Relaxed point defects in Zn2MgO3 (Cmc21)

Each is one defect in a periodic cell, named by the atoms that it adds and removes. Nearby atoms may have rearranged, and its site needn't be the most stable one. Unless it was free, the lattice is the bulk crystal's, which may come from another functional.

One Zn vacancy (Mg16O48Zn31, net moment 2 μB), relaxed in r2SCAN+rVV10:
95
Lattice="9.7079 5.6053 0 -19.4159 0 0 -9.7079 -11.2107 10.3326" pbc="T T T"
Mg -14.57 0.917 0.023
Mg -4.857 0.944 0.014
Mg -9.729 3.773 0.017
Mg 0.02 3.759 0.016
O -19.419 -1.885 1.978
O -16.165 -1.88 1.97
O -12.951 -1.87 1.972
O -9.709 -1.867 1.98
O -6.458 -1.86 1.972
O -3.242 -1.874 1.972
O -14.556 0.915 1.985
O -11.322 0.936 1.97
O -8.098 0.936 1.964
O -4.855 0.916 1.975
O -1.634 0.923 1.977
O 1.63 0.922 2.159
Mg -0.013 1.862 2.548
Zn -17.793 -0.94 2.555
Mg -14.562 -0.948 2.594
Zn -11.332 -0.934 2.576
Zn -8.085 -0.936 2.57
Mg -4.847 -0.943 2.589
Zn -1.623 -0.94 2.585
Zn -12.942 1.865 2.583
Mg -9.71 1.858 2.579
Zn -6.474 1.859 2.572
Zn -3.24 1.867 2.584
Zn 3.232 1.868 2.556
O -19.419 -3.722 4.541
O -16.171 -3.735 4.548
O -9.725 -3.713 4.54
O -8.093 -0.929 4.547
O -12.955 -3.733 4.563
O -6.455 -3.722 4.555
O -3.241 -3.733 4.562
O -14.562 -0.92 4.56
O -11.328 -0.928 4.555
O -4.849 -0.916 4.554
O -1.614 -0.932 4.564
O 1.614 -0.944 4.551
Zn -17.798 -4.662 5.132
Zn -8.097 -4.66 5.119
Zn -21.033 -4.664 5.16
Mg -14.565 -4.662 5.17
Zn -11.327 -4.663 5.161
Mg -4.852 -4.661 5.169
Zn -16.181 -1.866 5.155
Zn -12.942 -1.864 5.168
Mg -9.71 -1.852 5.151
Zn -6.472 -1.856 5.153
Zn -3.234 -1.863 5.169
Mg -0.002 -1.864 5.163
O -22.664 -7.481 7.148
O -19.416 -7.47 7.119
O -16.174 -7.47 7.127
O -12.944 -7.477 7.148
O -9.698 -7.495 7.127
O -6.478 -7.482 7.129
O -17.793 -4.677 7.106
O -14.572 -4.693 7.132
O -11.319 -4.67 7.145
O -8.098 -4.662 7.117
O -4.854 -4.689 7.139
O -1.604 -4.674 7.134
Zn -21.039 -6.543 7.741
Zn -17.797 -6.518 7.748
Zn -11.311 -6.55 7.745
Zn -8.094 -6.531 7.731
Zn -12.955 -3.753 7.746
Mg -9.705 -3.727 7.746
Zn -6.475 -3.735 7.732
Zn -3.225 -3.748 7.744
Mg -14.559 -6.552 7.755
Mg -4.864 -6.557 7.756
Zn -16.206 -3.753 7.757
Mg 0.017 -3.755 7.775
O -17.781 -6.717 9.645
O -22.667 -9.353 9.726
O -19.429 -9.31 9.719
O -16.168 -9.343 9.714
O -12.964 -9.345 9.723
O -9.868 -9.253 9.698
O -25.738 -9.232 9.652
O -21.057 -6.542 9.722
O -14.547 -6.541 9.723
O -11.312 -6.522 9.725
O -8.091 -6.508 9.715
O -4.86 -6.515 9.725
Zn -21.037 -10.264 10.325
Zn -11.33 -10.275 10.327
Zn -17.806 -10.246 10.316
Zn -22.67 -7.482 10.324
Zn -16.171 -7.468 10.328
Zn -12.921 -7.475 10.322
Zn -6.488 -7.458 10.328
